Relaxed structures from a DFT study of tBuNH2 adsorbed on bare RuAl(110)

They can include metastable forms and reference structures, such as a clean host or a free molecule. Learned potentials proposed many of the starting structures, and made any amorphous part.

A slab (Al32C4H11NRu32), relaxed in r2SCAN+rVV10 with the first 32 atoms held:
80
Lattice="11.9071 0 0 -5.9535 8.4196 0 0 0 27" pbc="T T F"
Al 1.488 0 5
Al 4.465 0 5
Al 7.442 0 5
Al 10.419 0 5
Ru 0 2.105 5
Ru 2.977 2.105 5
Ru 5.954 2.105 5
Ru 8.93 2.105 5
Al -1.488 4.21 5
Al 1.488 4.21 5
Al 4.465 4.21 5
Al 7.442 4.21 5
Ru -2.977 6.315 5
Ru 0 6.315 5
Ru 2.977 6.315 5
Ru 5.954 6.315 5
Ru 0 0 7.105
Ru 2.977 0 7.105
Ru 5.954 0 7.105
Ru 8.93 0 7.105
Al -1.488 2.105 7.105
Al 1.488 2.105 7.105
Al 4.465 2.105 7.105
Al 7.442 2.105 7.105
Ru -2.977 4.21 7.105
Ru 0 4.21 7.105
Ru 2.977 4.21 7.105
Ru 5.954 4.21 7.105
Al -4.465 6.315 7.105
Al -1.488 6.315 7.105
Al 1.488 6.315 7.105
Al 4.465 6.315 7.105
Al 1.484 0.004 9.184
Al 4.47 0.003 9.185
Ru -0.005 2.114 9.188
Ru 2.981 2.113 9.191
Ru 5.956 2.114 9.194
Ru 8.929 2.104 9.19
Al -1.494 4.21 9.203
Al 1.501 4.21 9.223
Al 4.446 4.21 9.218
Al 7.453 4.21 9.186
Ru -2.978 6.317 9.191
Ru -0.006 6.306 9.19
Ru 2.979 6.307 9.19
Ru 5.958 6.307 9.189
Al 1.485 8.417 9.189
Al 4.47 8.418 9.184
Al 1.49 2.102 11.238
Al 1.486 6.335 11.246
Ru 5.945 0.007 11.287
Ru 11.903 0 11.29
Al -1.491 2.112 11.282
Al 4.461 2.118 11.278
Al 7.449 2.091 11.292
Ru -0.006 4.21 11.309
Ru 5.982 4.205 11.27
Ru 8.914 4.211 11.303
Al -4.464 6.324 11.289
Al -1.492 6.314 11.288
Al 4.474 6.302 11.258
Ru -2.976 8.419 11.274
Ru 2.99 8.418 11.28
Ru 2.957 4.21 11.446
H 0.282 3.83 13.42
N 2.982 4.384 13.694
H 3.068 5.392 13.797
H 1.829 1.895 13.924
H 3.901 4.016 13.929
H 0.523 5.415 14.228
C 0.601 4.334 14.358
C 2.011 3.906 14.736
C 2.118 2.394 14.852
H 3.14 2.089 15.091
H -0.111 4.025 15.125
H 1.46 2.035 15.645
H 2.337 5.649 15.995
C 2.398 4.56 16.066
H 3.417 4.288 16.349
H 1.727 4.235 16.863

A slab (Al32C4H11NRu32), relaxed in r2SCAN+rVV10 with the first 32 atoms held:
80
Lattice="11.9071 0 0 -5.9535 8.4196 0 0 0 27" pbc="T T F"
Al 1.488 0 5
Al 4.465 0 5
Al 7.442 0 5
Al 10.419 0 5
Ru 0 2.105 5
Ru 2.977 2.105 5
Ru 5.954 2.105 5
Ru 8.93 2.105 5
Al -1.488 4.21 5
Al 1.488 4.21 5
Al 4.465 4.21 5
Al 7.442 4.21 5
Ru -2.977 6.315 5
Ru 0 6.315 5
Ru 2.977 6.315 5
Ru 5.954 6.315 5
Ru 0 0 7.105
Ru 2.977 0 7.105
Ru 5.954 0 7.105
Ru 8.93 0 7.105
Al -1.488 2.105 7.105
Al 1.488 2.105 7.105
Al 4.465 2.105 7.105
Al 7.442 2.105 7.105
Ru -2.977 4.21 7.105
Ru 0 4.21 7.105
Ru 2.977 4.21 7.105
Ru 5.954 4.21 7.105
Al -4.465 6.315 7.105
Al -1.488 6.315 7.105
Al 1.488 6.315 7.105
Al 4.465 6.315 7.105
Al 4.46 0.003 9.184
Al 7.446 0.004 9.185
Ru 0.002 2.104 9.19
Ru 2.974 2.114 9.192
Ru 5.949 2.112 9.19
Ru 8.936 2.114 9.189
Al -1.482 4.21 9.203
Al 1.477 4.211 9.186
Al 4.485 4.209 9.218
Al 7.43 4.21 9.223
Ru -2.972 6.306 9.189
Ru 0.001 6.318 9.191
Ru 2.973 6.307 9.19
Ru 5.952 6.307 9.19
Al -4.46 8.418 9.187
Al 4.461 8.418 9.185
Al 7.439 2.097 11.24
Al -4.46 6.329 11.246
Ru 2.985 0.006 11.293
Ru 5.943 0 11.276
Al -1.482 2.106 11.285
Al 1.485 2.095 11.29
Al 4.465 2.124 11.272
Ru -2.97 4.204 11.307
Ru 0.015 4.21 11.304
Ru 2.947 4.213 11.269
Al -1.487 6.31 11.284
Al 1.484 6.328 11.291
Al 4.46 6.308 11.263
Ru 2.98 8.419 11.284
Ru 5.95 8.418 11.277
Ru 5.974 4.208 11.446
H 8.642 3.881 13.426
N 5.938 4.376 13.695
H 5.839 5.382 13.802
H 7.139 1.903 13.914
H 5.022 3.996 13.924
H -3.533 5.444 14.262
C 8.314 4.36 14.373
C 6.91 3.905 14.739
C 6.828 2.39 14.841
H 5.808 2.064 15.064
H 9.028 4.048 15.138
H 7.482 2.036 15.64
H 6.543 5.631 16.012
C 6.502 4.54 16.072
H 5.487 4.246 16.347
H 7.175 4.221 16.87

A slab (Al32C4H11NRu32), relaxed in rev-vdW-DF2 with the first 32 atoms held:
80
Lattice="11.9714 0 0 -5.9857 8.465 0 0 0 27.1458" pbc="T T F"
Al 1.496 0 5.027
Al 4.489 0 5.027
Al 7.482 0 5.027
Al 10.475 0 5.027
Ru 0 2.116 5.027
Ru 2.993 2.116 5.027
Ru 5.986 2.116 5.027
Ru 8.978 2.116 5.027
Al -1.496 4.233 5.027
Al 1.496 4.233 5.027
Al 4.489 4.233 5.027
Al 7.482 4.233 5.027
Ru -2.993 6.349 5.027
Ru 0 6.349 5.027
Ru 2.993 6.349 5.027
Ru 5.986 6.349 5.027
Ru 0 0 7.143
Ru 2.993 0 7.143
Ru 5.986 0 7.143
Ru 8.978 0 7.143
Al -1.496 2.116 7.143
Al 1.496 2.116 7.143
Al 4.489 2.116 7.143
Al 7.482 2.116 7.143
Ru -2.993 4.233 7.143
Ru 0 4.233 7.143
Ru 2.993 4.233 7.143
Ru 5.986 4.233 7.143
Al -4.489 6.349 7.143
Al -1.496 6.349 7.143
Al 1.496 6.349 7.143
Al 4.489 6.349 7.143
Al 4.483 0.003 9.227
Al 7.487 0.004 9.229
Ru 0.001 2.116 9.239
Ru 2.99 2.125 9.241
Ru 5.982 2.124 9.239
Ru 8.985 2.126 9.238
Al -1.491 4.234 9.241
Al 1.486 4.233 9.227
Ru -2.988 6.341 9.238
Ru 2.989 6.34 9.238
Ru 5.985 6.341 9.238
Ru 0.001 6.352 9.241
Al -4.484 8.464 9.232
Al 4.485 8.463 9.228
Al 4.511 4.232 9.267
Al 7.467 4.232 9.265
Ru 3.003 0.006 11.336
Al 7.479 2.106 11.322
Ru -2.983 4.226 11.343
Ru 0.014 4.233 11.342
Ru 2.958 4.233 11.315
Al 4.482 6.34 11.337
Al -4.484 6.363 11.327
Ru -0.012 8.463 11.317
Ru 2.998 8.464 11.328
Ru 5.98 8.461 11.32
Al -1.491 2.116 11.37
Al 1.491 2.103 11.373
Al 4.489 2.134 11.35
Al -1.497 6.344 11.368
Al 1.493 6.363 11.375
Ru 6.007 4.229 11.492
H 8.638 4.015 13.544
N 5.918 4.416 13.75
H 5.816 5.432 13.857
H 7.184 1.955 13.969
H 4.988 4.032 13.956
H -3.654 5.538 14.442
C 8.276 4.441 14.511
C 6.868 3.944 14.823
C 6.82 2.421 14.896
H 5.793 2.061 15.072
H 8.982 4.112 15.288
H 7.454 2.065 15.722
H 6.403 5.647 16.114
C 6.394 4.546 16.155
H 5.371 4.215 16.393
H 7.053 4.232 16.978

A slab (Al32C4H11NRu32), relaxed in vdW-DF2 with the first 32 atoms held:
80
Lattice="12.2309 0 0 -6.1155 8.6486 0 0 0 27.7344" pbc="T T F"
Al 1.528 0 5.136
Al 4.586 0 5.136
Al 7.644 0 5.136
Al 10.702 0 5.136
Ru 0 2.162 5.136
Ru 3.058 2.162 5.136
Ru 6.116 2.162 5.136
Ru 9.173 2.162 5.136
Al -1.529 4.324 5.136
Al 1.529 4.324 5.136
Al 4.586 4.324 5.136
Al 7.644 4.324 5.136
Ru -3.058 6.487 5.136
Ru 0 6.487 5.136
Ru 3.058 6.487 5.136
Ru 6.116 6.487 5.136
Ru 0 0 7.298
Ru 3.058 0 7.298
Ru 6.116 0 7.298
Ru 9.173 0 7.298
Al -1.528 2.162 7.298
Al 1.529 2.162 7.298
Al 4.586 2.162 7.298
Al 7.644 2.162 7.298
Ru -3.058 4.324 7.298
Ru 0 4.324 7.298
Ru 3.058 4.324 7.298
Ru 6.116 4.324 7.298
Al -4.586 6.487 7.298
Al -1.528 6.487 7.298
Al 1.529 6.487 7.298
Al 4.586 6.487 7.298
Al 4.58 0.003 9.426
Al 7.65 0.004 9.428
Ru 0.001 2.16 9.436
Ru 3.055 2.172 9.436
Ru 6.113 2.172 9.439
Ru 9.179 2.172 9.435
Al -1.519 4.325 9.434
Al 1.517 4.325 9.427
Ru -3.054 6.478 9.435
Ru 0 6.49 9.437
Ru 3.054 6.477 9.433
Ru 6.116 6.477 9.438
Al -4.58 8.647 9.43
Al 4.581 8.646 9.428
Al 4.614 4.323 9.473
Al 7.622 4.324 9.463
Ru 3.065 0.005 11.588
Ru 9.175 0 11.58
Al 1.523 2.15 11.613
Al -1.522 2.158 11.611
Al 4.585 2.178 11.587
Al 7.642 2.155 11.566
Ru -3.04 4.319 11.572
Ru 0.007 4.324 11.594
Ru 3.022 4.325 11.563
Al -4.58 6.497 11.572
Al -1.528 6.485 11.61
Al 1.525 6.499 11.615
Al 4.577 6.482 11.571
Ru -0.009 8.646 11.566
Ru 6.113 8.645 11.569
Ru 6.135 4.32 11.76
N 5.953 4.537 14.141
H 8.687 4.158 14.167
H 5.889 5.552 14.23
H 5 4.199 14.287
H 7.203 2.062 14.418
C 8.257 4.538 15.101
H -3.939 5.631 15.069
C 6.763 2.492 15.318
C 6.816 4.03 15.296
H 5.731 2.134 15.393
H 8.889 4.2 15.926
H 7.317 2.114 16.18
C 6.232 4.598 16.615
H 6.239 5.691 16.605
H 5.202 4.262 16.761
H 6.822 4.263 17.471
